Relaxed crystal structures

Fe5Te4 (P4mm), relaxed in r2SCAN:
{"group": "P4mm", "cell": {"a": 5.691, "c": 6.345}, "sites": [["Fe", "4d", 0.2297, 0.2297, 0], ["Fe", "1a", 0, 0, 0.7391], ["Te", "1a", 0, 0, 0.3057], ["Te", "1b", 0.5, 0.5, 0.2435], ["Te", "2c", 0.5, 0, 0.726]]}

Fe9Te8 (Fm-3m), relaxed in r2SCAN:
{"group": "Fm-3m", "cell": {"a": 11.678}, "sites": [["Fe", "4b", 0.5, 0.5, 0.5], ["Fe", "32f", 0.1142, 0.1142, 0.1142], ["Te", "8c", 0.25, 0.25, 0.25], ["Te", "24e", 0.2701, 0, 0]]}

Fe7Te6 (Cmm2), relaxed in r2SCAN:
{"group": "Cmm2", "cell": {"a": 5.61, "b": 17.112, "c": 6.458}, "sites": [["Fe", "8f", 0.2363, 0.0756, 0], ["Fe", "4c", 0.25, 0.25, -0.0008], ["Fe", "2a", 0, 0, 0.7383], ["Te", "2a", 0, 0, 0.2991], ["Te", "4e", 0, 0.3367, 0.2496], ["Te", "2b", 0, 0.5, 0.7107], ["Te", "4e", 0, 0.1686, 0.736]]}

Fe9AsTe7 (P4mm), relaxed in r2SCAN:
{"group": "P4mm", "cell": {"a": 7.957, "c": 6.466}, "sites": [["Fe", "4e", 0.228, 0, 0.011], ["Fe", "4f", 0.2565, 0.5, 0], ["Fe", "1a", 0, 0, 0.7489], ["Te", "1a", 0, 0, 0.3147], ["Te", "2c", 0.5, 0, 0.2536], ["Te", "4d", 0.2526, 0.2526, 0.7342], ["As", "1b", 0.5, 0.5, 0.2193]]}
